Relaxed structures from a DFT study of Pd on Co's site at the prismatic ⟨a⟩ edge dislocation in Co (P63/mmc)

They can include metastable forms and reference structures, such as a clean host or a free molecule. Learned potentials proposed many of the starting structures, and made any amorphous part.

The defect in the dipole's cell (Co647Pd, net moment 1071.7 μB), relaxed in RPBE with the first 420 atoms held:
648
Lattice="34.2018 0 0 1.196 26.1624 0 0 0 8.156" pbc="T T T"
Co 23.13 1.136 0.001
Co 25.724 1.114 0.001
Co 20.522 1.218 0.001
Co 28.325 1.156 0.001
Co 30.947 1.248 0.001
Co 17.907 1.325 0.001
Co 15.282 1.448 0.001
Co 33.582 1.363 0.001
Co 12.645 1.569 0.001
Co 10.004 1.654 0.001
Co 21.863 3.33 0.001
Co 24.433 3.286 0.001
Co 27.003 3.29 0.001
Co 29.584 3.343 0.001
Co 19.279 3.416 0.001
Co 32.184 3.433 0.001
Co 0.604 3.548 0.001
Co 16.681 3.523 0.001
Co 14.055 3.643 0.001
Co 3.256 3.677 0.001
Co 5.948 3.788 0.001
Co 8.689 3.794 0.001
Co 11.393 3.764 0.001
Co 20.625 5.539 0.001
Co 23.17 5.476 0.001
Co 25.712 5.454 0
Co 28.258 5.478 0
Co 30.814 5.542 0
Co 18.069 5.632 0.001
Co 33.387 5.639 0
Co 15.489 5.74 0.001
Co 1.791 5.756 0
Co 4.462 5.893 0
Co 12.86 5.859 0.001
Co 7.307 5.96 0.001
Co 10.089 5.976 0.001
Co 24.451 7.643 0
Co 26.961 7.641 0
Co 21.945 7.691 0.001
Co 29.471 7.686 0
Co 19.448 7.778 0.001
Co 31.973 7.774 0
Co 16.964 7.889 0.001
Co 34.456 7.896 0.001
Co 14.511 8.026 0.001
Co 2.693 8.055 0.001
Co 12.108 8.194 0.001
Co 5.075 8.252 0.001
Co 7.418 8.374 0.002
Co 9.756 8.363 0.001
Co 25.699 9.824 0
Co 28.177 9.848 0
Co 20.755 9.941 0.001
Co 23.222 9.857 0
Co 30.647 9.928 0
Co 33.101 10.05 0.001
Co 18.301 10.056 0.001
Co 1.332 10.203 0.001
Co 15.864 10.191 0.001
Co 13.442 10.341 0.001
Co 24.464 12.03 0
Co 26.921 12.021 0
Co 22.016 12.106 0.001
Co 29.372 12.085 0
Co 19.579 12.227 0.001
Co 31.811 12.207 0.001
Co 17.148 12.363 0.001
Co 25.688 14.207 0
Co 28.122 14.243 0
Co 23.255 14.27 0
Co 20.83 14.395 0.001
Co 30.55 14.361 0
Co 18.404 14.535 0.001
Co 24.494 16.426 0
Co 26.886 16.402 0
Co 29.284 16.504 0
Co 22.092 16.554 0.001
Co 19.679 16.699 0.001
Co 17.246 16.829 0.001
Co 23.391 18.729 0.001
Co 25.705 18.685 0
Co 28.006 18.699 0
Co 30.348 18.81 0.001
Co 21.021 18.854 0.001
Co 18.587 18.973 0.001
Co 22.736 20.983 0.001
Co 25.505 20.987 0.001
Co 28.481 20.964 0.001
Co 31.164 21.04 0.001
Co 20.099 21.076 0.001
Co 17.513 21.182 0.001
Co 24.211 23.03 0.001
Co 26.966 22.966 0.001
Co 21.553 23.127 0.001
Co 29.68 23.074 0.001
Co 18.925 23.246 0.001
Co 32.335 23.191 0.001
Co 16.319 23.366 0.001
Co 25.616 25.117 0.001
Co 28.252 25.14 0.001
Co 22.968 25.197 0.001
Co 30.901 25.236 0.001
Co 20.338 25.301 0.001
Co 17.711 25.425 0.001
Co 33.546 25.354 0.001
Co 15.089 25.548 0.001
Co 21.805 0.52 2.04
Co 24.421 0.459 2.04
Co 27.035 0.479 2.04
Co 19.189 0.621 2.04
Co 29.657 0.562 2.04
Co 16.566 0.744 2.04
Co 32.291 0.679 2.04
Co 13.939 0.867 2.04
Co 11.309 0.97 2.04
Co 23.138 2.623 2.04
Co 25.718 2.604 2.04
Co 28.304 2.644 2.04
Co 20.552 2.698 2.04
Co 30.901 2.732 2.04
Co 17.96 2.802 2.04
Co 33.513 2.845 2.04
Co 15.352 2.922 2.04
Co 1.942 2.969 2.04
Co 12.724 3.042 2.04
Co 4.597 3.087 2.04
Co 10.064 3.137 2.04
Co 7.308 3.195 2.04
Co 21.884 4.802 2.04
Co 24.435 4.759 2.039
Co 26.988 4.764 2.04
Co 29.547 4.817 2.04
Co 19.329 4.884 2.04
Co 32.116 4.905 2.04
Co 0.498 5.011 2.04
Co 16.766 4.986 2.04
Co 3.113 5.12 2.04
Co 14.178 5.092 2.04
Co 5.794 5.2 2.04
Co 8.76 5.176 2.04
Co 11.54 5.184 2.04
Co 23.183 6.936 2.039
Co 25.704 6.915 2.039
Co 28.227 6.94 2.039
Co 20.671 6.998 2.04
Co 30.746 7.003 2.039
Co 18.172 7.089 2.04
Co 33.251 7.098 2.04
Co 1.523 7.213 2.04
Co 15.695 7.195 2.04
Co 3.937 7.349 2.04
Co 13.263 7.314 2.04
Co 10.896 7.438 2.04
Co 6.281 7.463 2.041
Co 8.582 7.479 2.041
Co 21.96 9.141 2.04
Co 24.448 9.093 2.039
Co 26.944 9.091 2.039
Co 29.437 9.137 2.039
Co 19.489 9.227 2.04
Co 31.914 9.225 2.04
Co 17.037 9.339 2.04
Co 34.367 9.346 2.04
Co 2.593 9.495 2.04
Co 14.605 9.47 2.04
Co 12.192 9.616 2.04
Co 23.212 11.297 2.04
Co 25.688 11.263 2.039
Co 28.169 11.288 2.039
Co 20.752 11.383 2.04
Co 30.635 11.369 2.039
Co 18.31 11.501 2.04
Co 33.081 11.494 2.04
Co 15.879 11.634 2.04
Co 26.918 13.445 2.039
Co 21.997 13.539 2.04
Co 24.45 13.456 2.039
Co 29.378 13.515 2.039
Co 31.818 13.644 2.04
Co 19.564 13.668 2.04
Co 17.136 13.806 2.04
Co 25.687 15.6 2.039
Co 28.112 15.644 2.039
Co 23.259 15.68 2.039
Co 20.842 15.829 2.04
Co 30.534 15.785 2.04
Co 18.42 15.979 2.04
Co 24.53 17.805 2.039
Co 26.868 17.79 2.039
Co 29.211 17.906 2.04
Co 22.177 17.977 2.04
Co 19.773 18.144 2.04
Co 24.181 20.189 2.04
Co 26.966 20.205 2.04
Co 21.416 20.31 2.04
Co 29.812 20.266 2.04
Co 18.789 20.428 2.04
Co 22.882 22.404 2.04
Co 25.585 22.369 2.04
Co 28.327 22.375 2.04
Co 20.222 22.526 2.04
Co 31.02 22.483 2.04
Co 17.597 22.646 2.04
Co 24.272 24.513 2.04
Co 26.94 24.482 2.04
Co 21.631 24.599 2.04
Co 29.596 24.552 2.04
Co 18.995 24.721 2.04
Co 32.25 24.669 2.04
Co 16.37 24.843 2.04
Co 23.13 1.136 4.079
Co 25.724 1.114 4.079
Co 20.522 1.218 4.079
Co 28.325 1.156 4.079
Co 30.947 1.248 4.079
Co 17.907 1.325 4.079
Co 15.282 1.448 4.079
Co 33.582 1.363 4.079
Co 12.645 1.569 4.079
Co 10.004 1.654 4.079
Co 21.863 3.33 4.079
Co 24.433 3.286 4.079
Co 27.003 3.29 4.079
Co 29.584 3.343 4.079
Co 19.279 3.416 4.079
Co 32.184 3.433 4.079
Co 0.604 3.548 4.078
Co 16.681 3.523 4.079
Co 14.055 3.643 4.079
Co 3.256 3.677 4.079
Co 5.948 3.788 4.079
Co 8.689 3.794 4.079
Co 11.393 3.764 4.079
Co 20.625 5.539 4.079
Co 23.17 5.476 4.079
Co 25.712 5.454 4.078
Co 28.258 5.478 4.078
Co 30.814 5.542 4.078
Co 18.069 5.632 4.079
Co 33.387 5.639 4.078
Co 15.489 5.74 4.079
Co 1.791 5.756 4.078
Co 4.462 5.893 4.078
Co 12.86 5.859 4.079
Co 7.307 5.96 4.079
Co 10.089 5.976 4.079
Co 24.451 7.643 4.078
Co 26.961 7.641 4.078
Co 21.945 7.691 4.079
Co 29.471 7.686 4.078
Co 19.448 7.778 4.079
Co 31.973 7.774 4.078
Co 16.964 7.889 4.079
Co 34.456 7.897 4.079
Co 14.511 8.026 4.079
Co 2.693 8.055 4.079
Co 12.108 8.194 4.079
Co 5.075 8.252 4.079
Co 7.418 8.374 4.08
Co 9.756 8.363 4.079
Co 25.699 9.824 4.078
Co 28.177 9.848 4.078
Co 20.755 9.941 4.079
Co 23.222 9.857 4.078
Co 30.647 9.928 4.078
Co 33.101 10.05 4.079
Co 18.301 10.056 4.079
Co 1.332 10.203 4.079
Co 15.864 10.191 4.079
Co 13.442 10.341 4.079
Co 24.464 12.03 4.078
Co 26.921 12.021 4.078
Co 22.016 12.106 4.079
Co 29.372 12.085 4.078
Co 19.579 12.227 4.079
Co 31.811 12.207 4.079
Co 17.148 12.363 4.079
Co 25.688 14.207 4.078
Co 28.122 14.243 4.078
Co 23.255 14.27 4.078
Co 20.83 14.395 4.079
Co 30.55 14.361 4.078
Co 18.404 14.535 4.079
Co 24.494 16.426 4.078
Co 26.886 16.402 4.078
Co 29.284 16.504 4.078
Co 22.092 16.554 4.079
Co 19.679 16.699 4.079
Co 17.246 16.829 4.079
Co 23.391 18.729 4.079
Co 25.705 18.685 4.078
Co 28.006 18.699 4.078
Co 30.348 18.81 4.079
Co 21.021 18.854 4.079
Co 18.587 18.973 4.079
Co 22.736 20.983 4.079
Co 25.505 20.987 4.079
Co 28.481 20.964 4.079
Co 31.164 21.04 4.079
Co 20.099 21.076 4.079
Co 17.513 21.182 4.079
Co 24.211 23.03 4.079
Co 26.966 22.966 4.079
Co 21.553 23.127 4.079
Co 29.68 23.074 4.079
Co 18.925 23.246 4.079
Co 32.335 23.191 4.079
Co 16.319 23.366 4.079
Co 25.616 25.117 4.079
Co 28.252 25.14 4.079
Co 22.968 25.197 4.079
Co 30.901 25.236 4.079
Co 20.338 25.301 4.079
Co 17.711 25.425 4.079
Co 33.546 25.354 4.079
Co 15.089 25.548 4.079
Co 21.805 0.52 6.118
Co 24.421 0.459 6.118
Co 27.035 0.479 6.118
Co 19.189 0.621 6.118
Co 29.657 0.562 6.118
Co 16.566 0.744 6.118
Co 32.291 0.679 6.118
Co 13.939 0.867 6.118
Co 11.309 0.97 6.118
Co 23.138 2.623 6.118
Co 25.718 2.604 6.118
Co 28.304 2.644 6.118
Co 20.552 2.698 6.118
Co 30.901 2.732 6.118
Co 17.96 2.802 6.118
Co 33.513 2.845 6.118
Co 15.352 2.922 6.118
Co 1.942 2.969 6.118
Co 12.724 3.042 6.118
Co 4.597 3.087 6.118
Co 10.064 3.137 6.118
Co 7.308 3.195 6.118
Co 21.884 4.802 6.118
Co 24.435 4.759 6.117
Co 26.988 4.764 6.118
Co 29.547 4.817 6.118
Co 19.329 4.884 6.118
Co 32.116 4.905 6.118
Co 0.498 5.011 6.118
Co 16.766 4.986 6.118
Co 3.113 5.12 6.118
Co 14.178 5.092 6.118
Co 5.794 5.2 6.118
Co 8.76 5.176 6.118
Co 11.54 5.184 6.118
Co 23.183 6.936 6.117
Co 25.704 6.915 6.117
Co 28.227 6.94 6.117
Co 20.671 6.998 6.118
Co 30.746 7.003 6.117
Co 18.172 7.089 6.118
Co 33.251 7.098 6.118
Co 1.523 7.213 6.118
Co 15.695 7.195 6.118
Co 3.937 7.349 6.118
Co 13.263 7.314 6.118
Co 10.896 7.438 6.118
Co 6.281 7.463 6.119
Co 8.582 7.479 6.119
Co 21.96 9.141 6.118
Co 24.448 9.093 6.117
Co 26.944 9.091 6.117
Co 29.437 9.137 6.117
Co 19.489 9.227 6.118
Co 31.914 9.225 6.118
Co 17.037 9.339 6.118
Co 34.367 9.346 6.118
Co 2.593 9.495 6.118
Co 14.605 9.47 6.118
Co 12.192 9.616 6.118
Co 23.212 11.297 6.118
Co 25.688 11.263 6.117
Co 28.169 11.288 6.117
Co 20.752 11.383 6.118
Co 30.635 11.369 6.117
Co 18.31 11.501 6.118
Co 33.081 11.494 6.118
Co 15.879 11.634 6.118
Co 26.918 13.445 6.117
Co 21.997 13.539 6.118
Co 24.45 13.456 6.117
Co 29.378 13.515 6.117
Co 31.818 13.644 6.118
Co 19.564 13.668 6.118
Co 17.136 13.806 6.118
Co 25.687 15.6 6.117
Co 28.112 15.644 6.117
Co 23.259 15.68 6.117
Co 20.842 15.829 6.118
Co 30.534 15.785 6.118
Co 18.42 15.979 6.118
Co 24.53 17.805 6.117
Co 26.868 17.79 6.117
Co 29.211 17.906 6.117
Co 22.177 17.977 6.118
Co 19.773 18.144 6.118
Co 24.181 20.189 6.118
Co 26.966 20.205 6.118
Co 21.416 20.31 6.118
Co 29.812 20.266 6.118
Co 18.789 20.428 6.118
Co 22.882 22.404 6.118
Co 25.585 22.369 6.118
Co 28.327 22.375 6.118
Co 20.222 22.526 6.118
Co 31.02 22.483 6.118
Co 17.597 22.646 6.118
Co 24.272 24.513 6.118
Co 26.94 24.482 6.118
Co 21.631 24.599 6.118
Co 29.596 24.552 6.118
Co 18.995 24.721 6.118
Co 32.25 24.669 6.118
Co 16.37 24.843 6.118
Co 2.026 1.491 0.001
Co 4.68 1.609 0.001
Co 7.336 1.68 0.001
Co 3.75 10.371 0.002
Co 6.171 10.512 0.002
Co 11.026 10.486 0.002
Co 8.598 10.561 0.002
Co 34.239 12.358 0.001
Co 2.465 12.512 0.001
Co 14.721 12.501 0.001
Co 4.904 12.638 0.002
Co 12.287 12.627 0.001
Co 7.365 12.71 0.003
Co 9.834 12.703 0.002
Co 32.973 14.515 0.001
Co 1.201 14.664 0.001
Co 15.974 14.667 0.001
Co 3.646 14.789 0.002
Co 13.532 14.784 0.001
Co 6.11 14.86 0.004
Co 8.597 14.887 0.004
Co 11.072 14.867 0.002
Co 31.69 16.664 0.001
Co 34.116 16.813 0.001
Co 2.366 16.935 0.002
Co 14.796 16.94 0.002
Co 7.337 17.039 0.042
Co 12.325 17.025 0.001
Co 32.757 18.947 0.002
Co 1.022 19.064 0.002
Co 16.113 19.08 0.002
Co 3.518 19.162 0.004
Co 6.02 19.241 0.043
Co 11.114 19.234 0.004
Co 13.618 19.171 0.001
Co 8.61 19.267 0.042
Co 33.776 21.15 0.001
Co 2.153 21.261 0.003
Co 14.955 21.286 0.001
Co 4.716 21.356 0.005
Co 9.859 21.418 0.004
Co 12.405 21.369 0.003
Co 34.96 23.318 0.001
Co 3.368 23.435 0.001
Co 5.973 23.519 0.002
Co 11.148 23.549 0.002
Co 13.731 23.473 0.001
Co 8.562 23.562 0.002
Co 1.982 25.484 0.002
Co 4.618 25.601 0.001
Co 12.476 25.649 0.002
Co 7.243 25.684 0.001
Co 9.858 25.707 0.001
Co 0.729 0.808 2.04
Co 3.376 0.926 2.04
Co 6.025 1.022 2.04
Co 8.662 1.048 2.04
Co 5 9.654 2.04
Co 9.791 9.739 2.04
Co 7.399 9.758 2.041
Co 1.308 11.643 2.04
Co 3.732 11.796 2.04
Co 13.455 11.773 2.04
Co 6.16 11.915 2.041
Co 11.03 11.895 2.04
Co 8.596 11.954 2.04
Co 34.244 13.799 2.04
Co 14.706 13.941 2.04
Co 2.47 13.951 2.04
Co 4.907 14.07 2.041
Co 7.362 14.137 2.04
Co 9.823 14.13 2.04
Co 12.27 14.061 2.04
Co 32.95 15.955 2.04
Co 1.179 16.107 2.04
Co 15.983 16.111 2.04
Co 3.631 16.231 2.04
Co 13.531 16.226 2.04
Co 6.096 16.305 2.041
Co 8.593 16.332 2.04
Co 11.064 16.307 2.04
Co 31.589 18.102 2.04
Co 17.32 18.279 2.04
Co 34.024 18.262 2.04
Co 2.3 18.385 2.041
Co 14.838 18.389 2.04
Co 4.797 18.47 2.04
Co 7.32 18.524 2.04
Co 9.843 18.517 2.04
Co 12.344 18.474 2.04
Co 32.484 20.403 2.04
Co 16.212 20.536 2.04
Co 35.088 20.522 2.04
Co 3.458 20.622 2.04
Co 13.659 20.628 2.04
Co 6.018 20.699 2.04
Co 8.571 20.724 2.04
Co 11.116 20.692 2.04
Co 33.671 22.612 2.04
Co 2.089 22.73 2.04
Co 4.689 22.826 2.04
Co 12.42 22.839 2.04
Co 15.001 22.752 2.04
Co 7.276 22.877 2.04
Co 9.85 22.886 2.04
Co 34.894 24.799 2.04
Co 3.327 24.917 2.04
Co 5.951 25.008 2.04
Co 11.15 25.033 2.04
Co 13.758 24.951 2.04
Co 8.555 25.053 2.04
Co 7.337 17.039 4.039
Co 6.02 19.241 4.038
Co 8.61 19.267 4.038
Co 2.026 1.491 4.079
Co 4.68 1.609 4.079
Co 7.336 1.68 4.079
Co 3.75 10.371 4.079
Co 6.171 10.512 4.079
Co 11.026 10.486 4.079
Co 8.597 10.561 4.079
Co 34.239 12.358 4.079
Co 2.465 12.512 4.079
Co 14.721 12.501 4.079
Co 4.904 12.638 4.079
Co 12.287 12.627 4.079
Co 7.365 12.71 4.078
Co 9.834 12.703 4.079
Co 32.973 14.515 4.079
Co 1.201 14.664 4.079
Co 15.974 14.667 4.079
Co 3.646 14.789 4.079
Co 13.532 14.784 4.079
Co 6.11 14.86 4.077
Co 8.597 14.887 4.077
Co 11.072 14.867 4.079
Co 31.69 16.664 4.079
Co 34.116 16.813 4.079
Co 2.366 16.935 4.079
Co 14.796 16.94 4.079
Co 4.84 17.022 4.086
Co 12.325 17.025 4.079
Co 9.838 17.07 4.086
Co 32.757 18.947 4.079
Co 1.022 19.064 4.079
Co 16.113 19.08 4.079
Co 3.518 19.162 4.077
Co 11.114 19.234 4.076
Co 13.618 19.17 4.079
Co 33.776 21.15 4.079
Co 2.153 21.261 4.078
Co 14.955 21.286 4.079
Co 4.716 21.356 4.076
Co 7.291 21.403 4.088
Co 9.859 21.417 4.076
Co 12.405 21.369 4.078
Co 34.96 23.318 4.079
Co 3.368 23.435 4.079
Co 5.973 23.519 4.079
Co 11.148 23.549 4.079
Co 13.731 23.473 4.079
Co 8.562 23.562 4.079
Co 1.982 25.484 4.079
Co 4.618 25.601 4.079
Co 12.476 25.649 4.079
Co 7.243 25.684 4.079
Co 9.858 25.707 4.079
Co 0.728 0.809 6.118
Co 3.375 0.927 6.118
Co 6.025 1.024 6.118
Co 8.662 1.05 6.118
Co 5 9.653 6.118
Co 9.791 9.738 6.118
Co 7.399 9.757 6.119
Co 1.308 11.642 6.118
Co 3.73 11.793 6.118
Co 13.456 11.772 6.118
Co 6.16 11.911 6.118
Co 11.032 11.892 6.118
Co 8.597 11.95 6.118
Co 34.243 13.799 6.118
Co 2.467 13.95 6.118
Co 14.708 13.941 6.118
Co 4.902 14.061 6.118
Co 7.362 14.124 6.118
Co 9.828 14.121 6.118
Co 12.272 14.059 6.118
Co 32.948 15.954 6.118
Co 1.176 16.107 6.118
Co 15.985 16.111 6.118
Co 3.624 16.225 6.118
Co 13.534 16.225 6.118
Co 6.089 16.262 6.118
Co 8.6 16.289 6.118
Co 11.072 16.302 6.118
Co 31.587 18.102 6.118
Co 17.322 18.279 6.118
Co 34.018 18.262 6.118
Co 2.288 18.385 6.118
Co 14.844 18.389 6.118
Co 4.751 18.486 6.118
Pd 7.32 18.529 6.118
Co 9.889 18.533 6.118
Co 12.357 18.474 6.118
Co 32.482 20.404 6.118
Co 16.214 20.536 6.118
Co 35.084 20.523 6.118
Co 3.446 20.628 6.118
Co 13.663 20.629 6.118
Co 5.979 20.731 6.118
Co 11.128 20.699 6.118
Co 8.61 20.757 6.118
Co 33.67 22.613 6.118
Co 2.086 22.733 6.118
Co 4.682 22.837 6.118
Co 12.423 22.842 6.118
Co 15.003 22.753 6.118
Co 7.276 22.888 6.118
Co 9.857 22.898 6.118
Co 34.893 24.8 6.118
Co 3.323 24.922 6.118
Co 5.951 25.012 6.118
Co 11.153 25.038 6.118
Co 13.759 24.952 6.118
Co 8.556 25.056 6.118
Co 7.291 21.403 8.149
Co 4.84 17.022 8.15
Co 9.838 17.07 8.151

The defect in the perfect supercell (Co255Pd, net moment 422.7 μB), relaxed in RPBE with the first 38 atoms held:
256
Lattice="20.1267 0 0 10.0633 17.4302 0 0 0 8.156" pbc="T T T"
Co 10.063 1.453 0
Co 10.063 5.81 0
Co 8.805 7.989 0
Co 11.321 7.989 0
Co 15.095 10.168 0
Co 25.159 10.168 0
Co 18.869 12.346 0
Co 21.385 12.346 0
Co 20.127 14.525 0
Co 10.063 2.905 2.039
Co 10.063 7.263 2.039
Co 6.29 9.441 2.039
Co 13.837 9.441 2.039
Co 17.611 11.62 2.039
Co 20.127 11.62 2.039
Co 22.643 11.62 2.039
Co 18.869 13.799 2.039
Co 21.385 13.799 2.039
Co 20.127 15.978 2.039
Co 10.063 1.453 4.078
Co 10.063 5.81 4.078
Co 8.805 7.989 4.078
Co 11.321 7.989 4.078
Co 15.095 10.168 4.078
Co 25.159 10.168 4.078
Co 18.869 12.346 4.078
Co 21.385 12.346 4.078
Co 20.127 14.525 4.078
Co 10.063 2.905 6.117
Co 10.063 7.263 6.117
Co 6.29 9.441 6.117
Co 13.837 9.441 6.117
Co 17.611 11.62 6.117
Co 20.127 11.62 6.117
Co 22.643 11.62 6.117
Co 18.869 13.799 6.117
Co 21.385 13.799 6.117
Co 20.127 15.978 6.117
Co 2.575 1.444 0.001
Co 17.555 1.444 0
Co 5.053 1.454 0
Co 7.557 1.455 0
Co 12.573 1.455 0
Co 15.077 1.455 0
Pd 20.128 1.454 0.001
Co 3.788 3.639 0
Co 6.297 3.635 0
Co 8.809 3.633 0
Co 11.321 3.634 0
Co 13.833 3.635 0
Co 16.343 3.64 0
Co 18.851 3.687 0
Co 21.407 3.687 0.001
Co 5.038 5.815 0
Co 7.551 5.812 0
Co 12.578 5.813 0
Co 15.092 5.815 0
Co 17.602 5.828 0
Co 20.128 5.83 0
Co 22.655 5.828 0
Co 6.293 7.991 0
Co 13.836 7.991 0
Co 16.349 7.996 0
Co 18.868 7.997 0
Co 21.389 7.997 0
Co 23.907 7.996 0
Co 7.55 10.167 0
Co 10.065 10.165 0
Co 12.58 10.166 0
Co 17.611 10.17 0
Co 20.128 10.171 0
Co 22.645 10.171 0
Co 8.807 12.341 0
Co 11.324 12.341 0
Co 13.842 12.34 0
Co 16.356 12.345 0
Co 23.901 12.346 0
Co 26.415 12.34 0
Co 10.066 14.512 0
Co 12.59 14.509 0
Co 15.102 14.521 0
Co 17.615 14.524 0
Co 22.642 14.525 0
Co 25.156 14.521 0
Co 27.667 14.509 0
Co 11.361 16.661 0
Co 13.856 16.695 0
Co 16.363 16.703 0
Co 18.873 16.704 0
Co 21.385 16.705 0
Co 23.895 16.704 0
Co 26.402 16.696 0
Co 28.896 16.66 0
Co 3.788 0.72 2.042
Co 6.295 0.723 2.039
Co 8.806 0.725 2.039
Co 11.317 0.725 2.039
Co 13.828 0.724 2.039
Co 16.335 0.721 2.042
Co 2.519 2.907 2.033
Co 5.032 2.904 2.039
Co 7.548 2.904 2.039
Co 12.575 2.905 2.039
Co 15.09 2.905 2.039
Co 17.604 2.907 2.033
Co 3.773 5.085 2.04
Co 6.288 5.083 2.039
Co 8.803 5.083 2.039
Co 11.318 5.084 2.039
Co 13.834 5.084 2.039
Co 16.349 5.085 2.039
Co 18.863 5.099 2.042
Co 21.386 5.099 2.042
Co 5.031 7.263 2.039
Co 7.546 7.261 2.039
Co 12.577 7.262 2.039
Co 15.092 7.264 2.039
Co 17.607 7.27 2.039
Co 20.125 7.271 2.041
Co 22.643 7.269 2.039
Co 8.804 9.439 2.039
Co 11.32 9.44 2.039
Co 16.351 9.443 2.039
Co 18.867 9.445 2.039
Co 21.383 9.445 2.039
Co 23.899 9.442 2.039
Co 7.545 11.617 2.039
Co 10.062 11.617 2.039
Co 12.579 11.617 2.039
Co 15.096 11.618 2.039
Co 25.156 11.617 2.039
Co 8.803 13.795 2.039
Co 11.321 13.795 2.039
Co 13.841 13.792 2.039
Co 16.355 13.795 2.039
Co 23.896 13.796 2.039
Co 26.409 13.792 2.039
Co 10.062 15.971 2.033
Co 12.59 15.965 2.042
Co 15.101 15.972 2.041
Co 17.614 15.975 2.039
Co 22.638 15.975 2.039
Co 25.149 15.972 2.04
Co 27.66 15.966 2.042
Co 1.288 0.707 2.079
Co 18.836 0.707 2.078
Co 20.125 2.941 2.08
Co 2.53 1.458 4.079
Co 5.041 1.454 4.078
Co 7.552 1.454 4.078
Co 12.578 1.455 4.078
Co 15.089 1.455 4.078
Co 17.601 1.459 4.078
Co 20.129 1.454 4.079
Co 3.78 3.635 4.079
Co 6.294 3.634 4.078
Co 8.808 3.633 4.078
Co 11.322 3.633 4.078
Co 13.836 3.634 4.078
Co 16.351 3.635 4.078
Co 18.861 3.641 4.078
Co 21.397 3.641 4.079
Co 5.036 5.813 4.078
Co 7.55 5.811 4.078
Co 12.579 5.812 4.078
Co 15.094 5.813 4.078
Co 17.608 5.818 4.078
Co 20.128 5.817 4.078
Co 22.649 5.817 4.078
Co 6.292 7.991 4.078
Co 13.837 7.99 4.078
Co 16.352 7.992 4.078
Co 18.869 7.993 4.078
Co 21.388 7.994 4.078
Co 23.904 7.992 4.078
Co 7.55 10.168 4.078
Co 10.065 10.167 4.078
Co 12.58 10.167 4.078
Co 17.612 10.169 4.078
Co 20.128 10.17 4.078
Co 22.645 10.17 4.078
Co 8.808 12.345 4.078
Co 11.324 12.344 4.078
Co 13.84 12.344 4.078
Co 16.355 12.346 4.078
Co 23.902 12.347 4.078
Co 26.418 12.344 4.078
Co 10.066 14.522 4.078
Co 12.585 14.519 4.078
Co 15.099 14.523 4.078
Co 17.614 14.525 4.078
Co 22.643 14.526 4.078
Co 25.159 14.524 4.078
Co 27.673 14.52 4.078
Co 11.326 16.692 4.078
Co 13.844 16.702 4.078
Co 16.359 16.704 4.078
Co 18.872 16.704 4.078
Co 21.386 16.705 4.078
Co 23.9 16.705 4.078
Co 26.414 16.703 4.078
Co 28.932 16.692 4.078
Co 1.288 0.707 6.077
Co 3.787 0.72 6.114
Co 6.295 0.723 6.117
Co 8.805 0.725 6.117
Co 11.317 0.725 6.117
Co 13.828 0.724 6.117
Co 16.335 0.721 6.114
Co 18.836 0.707 6.078
Co 2.518 2.907 6.124
Co 5.033 2.904 6.117
Co 7.548 2.904 6.117
Co 12.575 2.905 6.117
Co 15.09 2.905 6.117
Co 17.604 2.907 6.124
Co 20.125 2.94 6.077
Co 3.773 5.085 6.117
Co 6.288 5.083 6.117
Co 8.803 5.083 6.117
Co 11.318 5.084 6.117
Co 13.833 5.084 6.117
Co 16.349 5.085 6.117
Co 18.863 5.099 6.115
Co 21.386 5.099 6.114
Co 5.031 7.263 6.117
Co 7.546 7.261 6.117
Co 12.577 7.262 6.117
Co 15.092 7.264 6.117
Co 17.607 7.269 6.117
Co 20.125 7.271 6.116
Co 22.642 7.269 6.117
Co 8.804 9.439 6.117
Co 11.32 9.44 6.117
Co 16.351 9.443 6.117
Co 18.867 9.445 6.117
Co 21.383 9.445 6.117
Co 23.899 9.442 6.117
Co 7.545 11.617 6.117
Co 10.062 11.617 6.117
Co 12.579 11.617 6.117
Co 15.096 11.618 6.117
Co 25.156 11.617 6.117
Co 8.803 13.795 6.117
Co 11.321 13.795 6.117
Co 13.841 13.792 6.117
Co 16.355 13.795 6.117
Co 23.896 13.796 6.117
Co 26.41 13.792 6.117
Co 10.062 15.971 6.124
Co 12.59 15.965 6.115
Co 15.101 15.972 6.116
Co 17.614 15.974 6.117
Co 22.638 15.975 6.117
Co 25.149 15.972 6.116
Co 27.66 15.966 6.114
